Relaxed structures from a DFT study of the (1 1 -2 11)[1-100] symmetric tilt grain boundary in hcp Ru

They can include metastable forms and reference structures, such as a clean host or a free molecule. Learned potentials proposed many of the starting structures, and made any amorphous part.

One form of the boundary (Ru142), relaxed in r2SCAN:
142
Lattice="4.6836 0 0 -2.3418 15.4713 0 0 0 27.0073" pbc="T T T"
Ru 1.151 3.561 0.196
Ru -0.419 11.92 0.416
Ru 3.49 4.861 0.588
Ru 1.928 13.217 0.783
Ru 1.151 6.169 0.926
Ru -0.416 14.521 1.17
Ru 3.485 7.455 1.306
Ru 4.273 0.36 1.525
Ru 1.162 8.756 1.696
Ru 1.927 1.667 1.889
Ru -1.212 10.044 2.071
Ru -0.41 2.965 2.242
Ru 1.137 11.322 2.45
Ru 1.92 4.28 2.618
Ru -1.198 12.637 2.842
Ru -0.404 5.596 2.962
Ru 1.154 13.956 3.184
Ru 1.945 6.882 3.371
Ru -1.211 15.254 3.577
Ru -0.373 8.137 3.695
Ru 3.472 1.091 3.884
Ru 1.888 9.473 4.132
Ru 1.159 2.405 4.293
Ru -0.393 10.784 4.533
Ru 3.486 3.729 4.609
Ru 1.802 12.057 4.84
Ru 1.196 5.044 5.001
Ru -0.39 13.375 5.233
Ru 3.488 6.294 5.436
Ru 1.904 14.701 5.642
Ru 1.966 0.43 5.944
Ru 1.223 7.524 5.912
Ru -1.125 8.72 5.995
Ru 4.143 1.898 6.202
Ru 2.125 3.537 6.829
Ru -0.284 4.401 6.979
Ru 0.407 11.486 7.134
Ru 2.75 12.709 7.077
Ru 2.688 10.285 7.628
Ru 1.146 1.634 8.003
Ru 0.472 8.938 7.951
Ru 3.478 0.378 8.138
Ru 2.73 7.512 8.188
Ru -1.131 14.65 8.485
Ru 0.427 6.261 8.642
Ru 1.133 13.368 8.913
Ru 2.801 4.953 8.987
Ru -1.113 12.022 9.326
Ru 0.424 3.718 9.405
Ru 1.171 10.756 9.64
Ru 2.8 2.385 9.815
Ru -1.158 9.429 9.961
Ru 0.37 1.013 10.248
Ru 1.207 8.147 10.318
Ru 0.396 15.229 10.57
Ru 3.547 6.845 10.655
Ru -1.941 13.924 10.94
Ru 1.21 5.565 11.059
Ru 0.421 12.634 11.309
Ru 3.538 4.252 11.424
Ru 2.75 11.306 11.668
Ru 1.207 2.943 11.851
Ru 0.409 10.012 12.029
Ru 3.521 1.656 12.23
Ru 2.754 8.709 12.368
Ru 1.196 0.339 12.604
Ru 0.409 7.42 12.738
Ru 1.189 14.53 12.999
Ru 2.757 6.128 13.121
Ru -1.145 13.216 13.341
Ru 0.416 4.827 13.475
Ru 1.191 11.91 13.7
Ru 2.761 3.551 13.92
Ru -1.148 10.611 14.091
Ru 0.414 2.254 14.287
Ru 1.191 9.302 14.43
Ru 2.758 0.95 14.674
Ru -1.143 8.016 14.81
Ru -1.931 15.112 15.028
Ru 1.179 6.716 15.199
Ru 0.415 13.804 15.392
Ru 3.553 5.427 15.574
Ru 2.752 12.506 15.745
Ru 1.205 4.15 15.954
Ru 0.422 11.191 16.122
Ru 3.54 2.835 16.346
Ru 2.746 9.876 16.466
Ru 1.188 1.515 16.688
Ru 0.397 8.589 16.875
Ru 3.553 0.217 17.081
Ru 2.715 7.334 17.199
Ru -1.131 14.381 17.388
Ru 0.454 5.998 17.635
Ru 1.183 13.066 17.797
Ru 2.735 4.687 18.036
Ru -1.144 11.742 18.113
Ru 0.54 3.414 18.343
Ru 1.146 10.427 18.504
Ru 2.732 2.097 18.737
Ru -1.146 9.178 18.94
Ru 0.438 0.77 19.146
Ru 1.119 7.947 19.416
Ru 0.376 15.041 19.447
Ru 3.467 6.751 19.499
Ru -1.801 13.574 19.706
Ru 0.217 11.935 20.333
Ru 2.626 11.07 20.483
Ru -0.408 2.762 20.58
Ru 1.935 3.985 20.637
Ru -0.346 5.186 21.132
Ru 1.87 6.533 21.455
Ru 1.196 13.838 21.507
Ru -1.137 15.094 21.642
Ru -0.388 7.959 21.691
Ru 3.473 0.822 21.989
Ru 1.915 9.21 22.146
Ru 1.208 2.103 22.417
Ru -0.46 10.518 22.491
Ru 3.455 3.449 22.83
Ru 1.918 11.753 22.909
Ru 1.171 4.715 23.143
Ru -0.458 13.086 23.319
Ru 3.5 6.042 23.465
Ru 1.134 7.324 23.822
Ru 1.972 14.459 23.752
Ru 1.946 0.242 24.074
Ru -1.205 8.626 24.159
Ru 4.283 1.547 24.443
Ru 1.132 9.907 24.562
Ru 1.921 2.837 24.813
Ru -1.196 11.219 24.928
Ru -0.408 4.165 25.172
Ru 1.135 12.529 25.354
Ru 1.933 5.459 25.532
Ru -1.179 13.815 25.734
Ru -0.412 6.762 25.872
Ru 1.145 15.132 26.107
Ru 1.932 8.051 26.242
Ru 1.153 0.941 26.503
Ru -0.416 9.343 26.624
Ru 3.487 2.255 26.844
Ru 1.926 10.644 26.978

One form of the boundary (Ru138), relaxed in r2SCAN:
138
Lattice="4.6836 0 0 -2.3418 15.4713 0 0 0 26.3271" pbc="T T T"
Ru 1.932 4.713 0.2
Ru -1.197 13.151 0.315
Ru -0.418 6.025 0.553
Ru 1.154 14.428 0.707
Ru 1.936 7.331 0.874
Ru 1.174 0.265 1.106
Ru -0.439 8.657 1.236
Ru 3.487 1.544 1.51
Ru 1.914 9.964 1.635
Ru 1.145 2.813 1.886
Ru -0.402 11.276 1.99
Ru 3.498 4.127 2.261
Ru 1.876 12.575 2.342
Ru 1.167 5.458 2.569
Ru -0.372 13.883 2.748
Ru 3.475 6.786 2.94
Ru 1.971 15.082 3.08
Ru 1.082 8.033 3.176
Ru 1.893 0.943 3.582
Ru -1.099 9.413 3.616
Ru 4.292 2.275 4.006
Ru 1.05 10.81 4.12
Ru 1.824 3.543 4.275
Ru -1.266 12.09 4.285
Ru -0.375 4.889 4.594
Ru 1.901 6.22 4.998
Ru 3.535 0.031 5.372
Ru -0.362 7.455 5.355
Ru 1.993 8.761 5.351
Ru -1.094 14.422 5.388
Ru 1.154 12.822 5.961
Ru 0.458 3.186 6.529
Ru 2.794 4.395 6.493
Ru -1.095 11.421 6.549
Ru 2.747 1.918 6.933
Ru 1.149 10.317 6.938
Ru 0.439 0.633 7.298
Ru -1.075 8.948 7.33
Ru 1.154 7.608 7.523
Ru 0.381 14.734 7.673
Ru 3.568 6.408 7.888
Ru -1.941 13.453 8.016
Ru 1.148 5.095 8.292
Ru 0.403 12.224 8.48
Ru 3.579 3.716 8.725
Ru 2.731 10.873 8.927
Ru 1.2 2.452 8.998
Ru 3.533 1.144 9.347
Ru 0.429 9.575 9.309
Ru 2.758 8.245 9.621
Ru -1.162 15.331 9.721
Ru 0.414 6.952 9.968
Ru 1.197 14.046 10.123
Ru 2.755 5.643 10.319
Ru -1.156 12.758 10.512
Ru 0.44 4.339 10.682
Ru 1.18 11.473 10.927
Ru 2.75 3.02 11.072
Ru -1.152 10.152 11.292
Ru 0.414 1.74 11.426
Ru 1.2 8.843 11.651
Ru 2.745 0.444 11.804
Ru -1.141 7.535 11.998
Ru -1.937 14.629 12.205
Ru 1.197 6.24 12.389
Ru 0.396 13.343 12.59
Ru 3.544 4.921 12.731
Ru 2.749 12.05 12.991
Ru 1.189 3.632 13.112
Ru 0.41 10.758 13.363
Ru 3.539 2.321 13.478
Ru 2.76 9.447 13.717
Ru 1.188 1.043 13.871
Ru 0.406 8.141 14.038
Ru 1.168 15.206 14.27
Ru 2.781 6.814 14.4
Ru -1.145 13.928 14.674
Ru 0.428 5.507 14.799
Ru 1.197 12.658 15.049
Ru 2.744 4.195 15.154
Ru -1.156 11.344 15.424
Ru 0.466 2.896 15.506
Ru 1.175 10.014 15.733
Ru 2.714 1.588 15.912
Ru -1.133 8.685 16.104
Ru 0.371 0.389 16.243
Ru 1.26 7.438 16.34
Ru 0.449 14.528 16.745
Ru 3.441 6.058 16.78
Ru -1.951 13.196 17.169
Ru 1.292 4.661 17.284
Ru 3.607 3.381 17.449
Ru 0.517 11.929 17.439
Ru 2.717 10.582 17.758
Ru 0.44 9.251 18.162
Ru 0.349 6.71 18.514
Ru 2.704 8.017 18.518
Ru -1.193 15.44 18.535
Ru 3.436 1.049 18.551
Ru 1.188 2.649 19.124
Ru 3.437 4.05 19.713
Ru -0.452 11.076 19.657
Ru 1.884 12.286 19.693
Ru 1.193 5.155 20.102
Ru -0.405 13.554 20.096
Ru 3.417 6.523 20.494
Ru 1.902 14.838 20.462
Ru 1.188 7.863 20.686
Ru 1.961 0.737 20.837
Ru -1.226 9.064 21.051
Ru 4.283 2.018 21.179
Ru 1.194 10.376 21.456
Ru 1.939 3.247 21.643
Ru -1.237 11.755 21.889
Ru -0.389 4.599 22.09
Ru 1.142 13.019 22.161
Ru 1.912 5.896 22.472
Ru -1.191 14.327 22.511
Ru -0.416 7.227 22.785
Ru 3.503 0.14 22.885
Ru 1.927 8.52 23.131
Ru 1.144 1.425 23.287
Ru -0.413 9.828 23.483
Ru 3.498 2.714 23.675
Ru 1.902 11.132 23.846
Ru 1.162 3.999 24.091
Ru -0.408 12.451 24.236
Ru 3.494 5.319 24.455
Ru 1.927 13.731 24.59
Ru 1.141 6.628 24.814
Ru -0.403 15.027 24.967
Ru -1.201 7.936 25.161
Ru 4.279 0.843 25.368
Ru 1.145 9.232 25.552
Ru 1.946 2.128 25.753
Ru -1.202 10.551 25.895
Ru -0.407 3.421 26.154
Ru 1.152 11.839 26.275

One form of the boundary (Ru138), relaxed in r2SCAN:
138
Lattice="4.6836 0 0 -2.3418 15.4713 0 0 0 26.3745" pbc="T T T"
Ru -0.767 7.015 0.142
Ru 0.828 15.397 0.355
Ru 1.552 8.309 0.541
Ru 0.82 1.206 0.745
Ru -0.771 9.632 0.9
Ru 3.163 2.505 1.093
Ru 1.574 10.922 1.272
Ru 0.803 3.803 1.419
Ru -0.76 12.249 1.65
Ru 3.156 5.12 1.81
Ru 1.606 13.523 2.055
Ru 0.776 6.406 2.207
Ru -0.704 14.8 2.425
Ru 3.089 7.723 2.533
Ru 3.938 0.663 2.795
Ru 0.81 9.063 2.937
Ru 1.629 1.963 3.126
Ru 3.099 10.417 3.288
Ru 3.955 3.218 3.482
Ru 0.758 11.578 3.627
Ru 1.662 4.415 3.726
Ru -1.448 12.948 4.099
Ru 3.774 5.872 4.221
Ru 1.557 7.202 4.62
Ru 0.814 14.295 4.563
Ru 0.918 0.147 4.746
Ru -0.895 8.553 4.796
Ru -0.716 10.938 5.847
Ru 3.098 3.659 5.898
Ru 0.746 5.019 5.856
Ru 1.596 12.085 5.869
Ru 0.689 2.398 6.089
Ru 1.553 9.323 6.281
Ru 3.101 0.904 6.462
Ru -0.703 7.829 6.984
Ru -1.635 14.983 7.047
Ru 1.649 6.828 7.254
Ru 0.69 13.864 7.345
Ru 3.777 5.403 7.72
Ru -1.514 12.514 7.819
Ru 1.551 4.049 8.019
Ru 0.744 11.172 8.107
Ru 3.865 2.766 8.239
Ru 3.127 9.886 8.429
Ru 1.524 1.485 8.576
Ru 0.799 8.629 8.852
Ru 3.847 0.211 8.975
Ru 3.103 7.288 9.338
Ru -0.805 14.369 9.444
Ru 0.768 5.984 9.663
Ru 1.528 13.081 9.802
Ru 3.1 4.639 10.03
Ru -0.797 11.757 10.166
Ru 0.734 3.348 10.366
Ru 1.563 10.483 10.516
Ru 3.079 2.062 10.701
Ru -0.793 9.186 10.911
Ru 0.741 0.774 11.062
Ru 1.535 7.879 11.292
Ru 0.749 14.959 11.477
Ru -0.796 6.563 11.708
Ru -1.592 13.659 11.852
Ru 1.541 5.251 12.041
Ru 0.751 12.368 12.213
Ru 3.881 3.945 12.425
Ru -1.58 11.067 12.589
Ru 1.533 2.653 12.792
Ru 0.764 9.767 12.964
Ru 3.874 1.362 13.163
Ru 3.108 8.456 13.329
Ru 1.514 0.075 13.542
Ru 0.79 7.163 13.728
Ru 1.522 14.265 13.932
Ru 3.113 5.839 14.088
Ru -0.821 12.966 14.28
Ru 0.768 4.549 14.46
Ru 1.539 11.668 14.606
Ru 3.102 3.222 14.837
Ru -0.814 10.351 14.997
Ru 0.735 1.948 15.242
Ru 1.565 9.065 15.394
Ru 3.046 0.671 15.613
Ru -0.747 7.748 15.721
Ru -1.596 14.809 15.983
Ru 1.531 6.408 16.124
Ru 0.713 13.509 16.314
Ru -0.757 5.054 16.475
Ru -1.613 12.253 16.669
Ru 1.583 3.893 16.815
Ru 0.68 11.056 16.914
Ru 3.79 2.523 17.286
Ru -1.432 9.6 17.408
Ru 1.528 1.177 17.75
Ru 0.785 8.27 17.807
Ru 1.423 15.325 17.933
Ru 3.237 6.918 17.984
Ru 3.058 4.533 19.034
Ru 1.596 10.452 19.043
Ru 0.745 3.386 19.056
Ru -0.756 11.812 19.085
Ru 1.653 13.073 19.276
Ru 0.789 6.148 19.469
Ru -0.759 14.567 19.649
Ru 3.977 0.488 20.234
Ru 3.045 7.643 20.172
Ru 0.692 8.644 20.441
Ru 1.652 1.607 20.533
Ru -1.436 10.068 20.907
Ru 3.855 2.957 21.006
Ru 0.791 11.423 21.206
Ru 1.597 4.299 21.294
Ru -1.523 12.705 21.427
Ru -0.785 5.585 21.617
Ru 0.818 13.987 21.763
Ru 1.543 6.843 22.04
Ru -1.505 15.26 22.162
Ru -0.761 8.183 22.525
Ru 3.147 1.103 22.631
Ru 1.574 9.487 22.85
Ru 0.814 2.391 22.989
Ru -0.758 10.832 23.218
Ru 3.139 3.714 23.354
Ru 1.608 12.124 23.554
Ru 0.779 4.989 23.703
Ru -0.737 13.41 23.888
Ru 3.134 6.285 24.098
Ru 1.601 14.697 24.249
Ru 0.807 7.593 24.48
Ru 1.593 0.512 24.664
Ru 3.138 8.908 24.895
Ru 3.933 1.812 25.039
Ru 0.8 10.22 25.228
Ru 1.59 3.103 25.4
Ru -1.539 11.526 25.612
Ru 3.922 4.404 25.776
Ru 0.808 12.818 25.98
Ru 1.578 5.704 26.152
Ru -1.532 14.109 26.35

The cleaved cell (Ru142, net moment 2.8 μB), relaxed in r2SCAN:
142
Lattice="4.6836 0 0 -2.3418 15.4713 0 0 0 40.0073" pbc="T T F"
Ru 2.737 12.673 6.526
Ru 0.44 11.453 6.859
Ru 2.75 10.17 7.197
Ru 1.21 1.685 7.437
Ru 0.411 8.898 7.556
Ru 3.502 0.483 7.757
Ru 2.754 7.58 7.923
Ru -1.149 14.671 8.052
Ru 0.413 6.255 8.304
Ru 1.173 13.401 8.391
Ru 2.777 4.99 8.649
Ru -1.134 12.036 8.8
Ru 0.411 3.688 8.964
Ru 1.193 10.73 9.159
Ru 2.772 2.403 9.312
Ru -1.143 9.437 9.537
Ru 0.39 1.052 9.715
Ru 1.192 8.136 9.883
Ru 0.406 15.24 10.073
Ru 3.538 6.835 10.257
Ru -1.936 13.936 10.46
Ru 1.201 5.536 10.636
Ru 0.417 12.643 10.824
Ru 3.543 4.237 10.995
Ru 2.752 11.327 11.198
Ru 1.207 2.951 11.392
Ru 0.41 10.025 11.577
Ru 3.532 1.658 11.76
Ru 2.752 8.715 11.936
Ru 1.199 0.347 12.117
Ru 0.408 7.417 12.313
Ru 1.194 14.526 12.508
Ru 2.756 6.125 12.702
Ru -1.142 13.221 12.866
Ru 0.411 4.826 13.051
Ru 1.19 11.916 13.236
Ru 2.762 3.547 13.466
Ru -1.15 10.622 13.634
Ru 0.415 2.248 13.822
Ru 1.186 9.31 13.989
Ru 2.757 0.949 14.2
Ru -1.145 8.026 14.378
Ru -1.931 15.114 14.551
Ru 1.178 6.723 14.766
Ru 0.415 13.814 14.925
Ru 3.556 5.43 15.138
Ru 2.749 12.516 15.277
Ru 1.21 4.15 15.506
Ru 0.419 11.2 15.665
Ru 3.541 2.837 15.893
Ru 2.743 9.886 16.02
Ru 1.19 1.515 16.22
Ru 0.393 8.594 16.435
Ru 3.555 0.219 16.608
Ru 2.71 7.342 16.761
Ru -1.128 14.384 16.92
Ru 0.451 5.997 17.197
Ru 1.186 13.071 17.33
Ru 2.735 4.687 17.594
Ru -1.145 11.753 17.65
Ru 0.538 3.405 17.884
Ru 1.148 10.435 18.046
Ru 2.733 2.092 18.274
Ru -1.151 9.186 18.489
Ru 0.443 0.773 18.668
Ru 1.117 7.958 18.964
Ru 0.376 15.041 18.985
Ru 3.465 6.759 19.058
Ru -1.803 13.586 19.241
Ru 0.213 11.955 19.865
Ru 2.622 11.084 20.027
Ru -0.413 2.76 20.124
Ru 1.933 3.981 20.185
Ru -0.342 5.184 20.676
Ru 1.868 6.533 21.006
Ru 1.203 13.844 21.048
Ru -0.382 7.959 21.25
Ru -1.13 15.103 21.182
Ru 3.475 0.824 21.54
Ru 1.924 9.211 21.691
Ru 1.212 2.107 21.964
Ru -0.454 10.52 22.033
Ru 3.454 3.457 22.379
Ru 1.927 11.755 22.45
Ru 1.171 4.713 22.695
Ru -0.455 13.093 22.859
Ru 3.5 6.046 23.011
Ru 1.979 14.468 23.292
Ru 1.138 7.328 23.373
Ru 1.95 0.248 23.616
Ru -1.203 8.633 23.71
Ru 4.289 1.556 23.989
Ru 1.136 9.914 24.1
Ru 1.925 2.842 24.36
Ru -1.193 11.224 24.464
Ru -0.405 4.172 24.723
Ru 1.138 12.538 24.891
Ru 1.936 5.467 25.076
Ru -1.175 13.827 25.272
Ru -0.411 6.767 25.42
Ru 1.15 15.142 25.65
Ru 1.937 8.055 25.793
Ru 1.158 0.949 26.044
Ru -0.41 9.346 26.165
Ru 3.493 2.267 26.39
Ru 1.928 10.65 26.521
Ru 1.151 3.563 26.763
Ru -0.409 11.929 26.953
Ru 3.488 4.862 27.142
Ru 1.933 13.228 27.318
Ru 1.149 6.168 27.488
Ru -0.403 14.525 27.707
Ru 3.488 7.461 27.868
Ru 4.276 0.354 28.086
Ru 1.155 8.766 28.232
Ru 1.936 1.666 28.439
Ru -1.201 10.059 28.603
Ru -0.408 2.972 28.814
Ru 1.144 11.343 29.011
Ru 1.929 4.286 29.182
Ru -1.195 12.642 29.374
Ru -0.402 5.582 29.535
Ru 1.148 13.944 29.76
Ru 1.941 6.88 29.923
Ru -1.19 15.246 30.134
Ru -0.386 8.166 30.281
Ru 3.488 1.078 30.481
Ru 1.918 9.51 30.681
Ru 1.153 2.376 30.846
Ru -0.406 10.799 31.04
Ru 3.482 3.683 31.21
Ru 1.908 12.095 31.358
Ru 1.173 5.045 31.614
Ru -0.407 13.363 31.71
Ru 3.494 6.318 31.945
Ru 1.93 14.694 32.094
Ru 1.187 7.597 32.24
Ru 1.937 0.543 32.46
Ru -1.203 8.799 32.561
Ru 4.275 1.816 32.813
Ru 1.905 3.098 33.15
Ru -0.39 4.323 33.481

The cleaved cell (Ru142, net moment 0.1 μB), relaxed in r2SCAN:
142
Lattice="4.6836 0 0 -2.3418 15.4713 0 0 0 40.0073" pbc="T T F"
Ru 2.709 12.661 6.892
Ru 1.184 4.27 7.077
Ru 0.41 11.469 7.215
Ru 3.483 3.095 7.398
Ru 2.726 10.177 7.561
Ru 1.177 1.778 7.762
Ru 0.38 8.88 7.923
Ru 3.494 0.524 8.099
Ru 2.744 7.579 8.276
Ru -1.169 14.666 8.406
Ru 0.388 6.27 8.612
Ru 1.145 13.394 8.747
Ru 2.749 5.008 8.934
Ru -1.153 12.03 9.166
Ru 0.372 3.642 9.357
Ru 1.165 10.732 9.516
Ru 2.726 2.359 9.712
Ru -1.167 9.435 9.897
Ru 0.384 1.047 10.089
Ru 1.17 8.14 10.251
Ru 0.383 15.237 10.432
Ru 3.511 6.838 10.623
Ru -1.959 13.94 10.813
Ru 1.179 5.548 11.012
Ru 0.395 12.642 11.185
Ru 3.501 4.249 11.38
Ru 2.726 11.32 11.559
Ru 1.177 2.936 11.765
Ru 0.386 10.022 11.939
Ru 3.509 1.647 12.139
Ru 2.725 8.72 12.304
Ru 1.175 0.343 12.493
Ru 0.383 7.419 12.679
Ru 1.171 14.525 12.874
Ru 2.727 6.132 13.079
Ru -1.167 13.222 13.229
Ru 0.383 4.827 13.428
Ru 1.165 11.916 13.598
Ru 2.735 3.551 13.841
Ru -1.173 10.623 13.998
Ru 0.391 2.251 14.209
Ru 1.163 9.314 14.355
Ru 2.729 0.946 14.574
Ru -1.17 8.029 14.735
Ru -1.956 15.112 14.921
Ru 1.153 6.727 15.138
Ru 0.39 13.815 15.292
Ru 3.526 5.436 15.514
Ru 2.726 12.517 15.641
Ru 1.181 4.148 15.869
Ru 0.395 11.201 16.032
Ru 3.514 2.834 16.268
Ru 2.718 9.887 16.39
Ru 1.166 1.51 16.598
Ru 0.37 8.597 16.798
Ru 3.531 0.218 16.981
Ru 2.686 7.34 17.127
Ru -1.152 14.383 17.289
Ru 0.424 5.996 17.559
Ru 1.162 13.072 17.696
Ru 2.71 4.69 17.945
Ru -1.168 11.753 18.016
Ru 0.513 3.409 18.256
Ru 1.121 10.435 18.416
Ru 2.708 2.096 18.649
Ru -1.178 9.185 18.847
Ru 0.418 0.771 19.044
Ru 1.093 7.962 19.342
Ru 3.438 6.756 19.43
Ru 0.352 15.043 19.357
Ru -1.828 13.586 19.61
Ru 0.189 11.958 20.235
Ru 2.599 11.083 20.393
Ru 4.254 2.758 20.497
Ru 1.915 3.982 20.551
Ru -0.362 5.184 21.043
Ru 1.848 6.531 21.38
Ru 1.183 13.847 21.418
Ru -0.402 7.957 21.627
Ru -1.152 15.104 21.553
Ru 3.452 0.827 21.911
Ru 1.905 9.212 22.058
Ru 1.19 2.11 22.341
Ru -0.475 10.519 22.396
Ru 3.433 3.456 22.751
Ru 1.904 11.757 22.816
Ru 1.15 4.715 23.062
Ru -0.477 13.096 23.223
Ru 3.48 6.049 23.376
Ru 1.116 7.332 23.737
Ru 1.957 14.472 23.664
Ru 1.93 0.253 23.987
Ru -1.225 8.633 24.076
Ru 4.266 1.559 24.368
Ru 1.117 9.916 24.47
Ru 1.907 2.85 24.735
Ru -1.213 11.226 24.83
Ru -0.423 4.174 25.088
Ru 1.117 12.537 25.254
Ru 1.92 5.462 25.454
Ru -1.195 13.828 25.636
Ru -0.427 6.763 25.794
Ru 1.129 15.146 26.019
Ru 1.917 8.054 26.152
Ru 1.14 0.953 26.42
Ru -0.431 9.345 26.528
Ru 3.471 2.265 26.779
Ru 1.909 10.651 26.886
Ru 1.13 3.563 27.142
Ru -0.428 11.93 27.314
Ru 3.47 4.858 27.518
Ru 1.916 13.231 27.68
Ru 1.131 6.165 27.864
Ru -0.425 14.528 28.067
Ru 3.467 7.458 28.235
Ru 4.258 0.357 28.46
Ru 1.138 8.768 28.601
Ru 1.91 1.681 28.825
Ru -1.222 10.061 28.961
Ru -0.425 2.983 29.198
Ru 1.128 11.344 29.373
Ru 1.921 4.28 29.571
Ru -1.214 12.65 29.738
Ru -0.421 5.568 29.911
Ru 1.125 13.94 30.109
Ru 1.919 6.879 30.287
Ru -1.206 15.243 30.492
Ru -0.411 8.162 30.636
Ru 3.453 1.07 30.841
Ru 1.898 9.521 31.045
Ru 1.159 2.439 31.263
Ru -0.426 10.792 31.393
Ru 3.471 3.71 31.602
Ru 1.895 12.088 31.717
Ru 1.149 5.046 31.904
Ru -0.426 13.383 32.074
Ru 3.467 6.3 32.24
Ru 1.92 14.68 32.445
Ru 1.162 7.616 32.594
Ru 1.889 0.512 32.791
Ru -1.226 8.795 32.912
Ru 4.275 1.695 33.116
